Relaxed point defects in Ge5Si11 (P1)

Each is one defect in a periodic cell, named by the atoms that it adds and removes. Nearby atoms may have rearranged, and its site needn't be the most stable one. Unless it was free, the lattice is the bulk crystal's, which may come from another functional.

One interstitial Si atom (Ge40Si89, charge +2), relaxed in r2SCAN:
129
Lattice="10.1174 9.7362 -0.0002 -4.4984 8.5664 -10.1762 -2.2503 10.9054 10.1747" pbc="T T T"
Si -0.05 14.01 -9.136
Si 4.477 17.13 -8.446
Si -1.115 10.49 -7.845
Ge -3.366 11.313 -7.638
Si 3.39 13.647 -7.207
Si 1.111 14.429 -7.11
Si 1.141 16.781 -6.561
Si -2.199 7.011 -6.536
Ge 5.663 17.553 -6.411
Si 2.274 10.113 -5.869
Si 5.646 19.88 -5.862
Ge 0.003 10.828 -5.762
Ge 3.388 20.642 -5.764
Ge -0.084 13.221 -5.305
Si -2.328 14.029 -5.107
Si 4.542 13.992 -5.124
Si 2.22 14.777 -4.907
Ge -2.282 16.348 -4.569
Ge 4.541 16.39 -4.569
Si -1.154 7.374 -4.461
Si 2.224 17.207 -4.451
Ge -1.159 9.702 -3.926
Ge 2.224 19.555 -3.911
Si 3.325 10.439 -3.805
Si -3.417 10.48 -3.799
Si -0.066 20.236 -3.795
Ge -3.366 12.824 -3.313
Ge 3.421 12.778 -3.28
Ge 7.846 13.608 -3.111
Ge 4.445 23.349 -3.133
Ge 1.018 13.561 -3.049
Ge -2.265 6.262 -2.655
Ge -5.647 16.001 -2.66
Ge 1.077 16.046 -2.604
Si 2.196 7.022 -2.476
Si -1.208 16.776 -2.475
Si 5.591 16.772 -2.446
Si 2.2 9.335 -2.058
Si -1.174 19.092 -2.065
Si 5.581 19.091 -2.064
Si -3.394 19.853 -1.855
Si -0.018 10.089 -1.845
Si 6.737 10.118 -1.85
Si 3.373 19.872 -1.827
Si 6.718 12.428 -1.361
Si 3.338 22.184 -1.359
Si -0.092 12.374 -1.273
Si 1.134 3.515 -1.224
Si -2.272 13.255 -1.216
Si 4.52 13.262 -1.19
Si 1.127 22.99 -1.23
Si 1.11 5.835 -0.758
Si 1.115 25.309 -0.764
Si -2.26 15.572 -0.743
Si 4.498 15.581 -0.738
Si -1.115 6.617 -0.581
Si 5.641 6.631 -0.608
Si -4.486 16.364 -0.592
Si 2.281 16.37 -0.551
Si -1.109 8.925 -0.117
Si 5.639 8.937 -0.136
Si -4.477 18.673 -0.132
Si 2.268 18.687 -0.122
Ge -3.374 9.742 0.002
Ge 3.372 9.745 -0.005
Ge -0.006 19.476 -0.004
Si -0.022 2.366 0.47
Si -3.408 12.099 0.484
Si 3.346 12.099 0.482
Si -0.03 21.838 0.459
Si 7.872 12.868 0.647
Si -2.256 22.587 0.629
Si 4.49 22.609 0.65
Si 1.127 12.868 0.677
Si 1.111 15.196 1.132
Si 7.86 15.192 1.121
Si 4.495 24.935 1.117
Si 2.235 6.248 1.276
Si -1.118 15.98 1.283
Si 5.633 15.981 1.294
Si 2.263 25.728 1.257
Si 2.222 8.56 1.736
Si -1.147 18.293 1.743
Si 5.598 18.294 1.745
Si 0.007 9.349 1.911
Si 6.766 9.361 1.886
Si -3.362 19.079 1.898
Si 3.382 19.08 1.913
Si 6.764 11.673 2.346
Si 3.398 21.399 2.344
Si 0.014 11.662 2.364
Ge -2.244 12.478 2.547
Ge 4.509 12.484 2.548
Ge 1.13 22.187 2.532
Si 1.114 5.103 3.005
Si -2.239 14.837 3.013
Si 4.493 14.841 3.014
Si -1.106 5.88 3.137
Si -4.46 15.62 3.123
Si 2.27 15.612 3.148
Si -1.091 8.18 3.641
Si 2.28 17.915 3.643
Ge 3.364 8.972 3.804
Ge 0.014 18.681 3.803
Ge 6.763 18.69 3.802
Si 3.394 11.31 4.314
Si 6.775 21.024 4.314
Ge 1.126 12.054 4.438
Ge 4.506 21.764 4.425
Ge 1.108 14.445 4.893
Ge 7.856 14.459 4.889
Ge 4.576 24.148 4.887
Si -1.159 15.182 5.066
Si 5.583 15.183 5.062
Ge -1.147 17.506 5.611
Ge 5.602 17.507 5.603
Si -0.042 8.554 5.712
Si 3.343 18.282 5.708
Ge -0.032 10.88 6.242
Ge 3.352 20.612 6.245
Si -2.297 11.647 6.378
Ge -2.218 13.992 6.857
Ge 4.507 14.015 6.857
Ge 2.2 14.788 7.042
Ge 2.216 17.176 7.506
Si 6.699 17.931 7.691
Si 6.7 20.246 8.105
Si 1.085 13.601 8.796
Ge -2.247 10.916 10.161
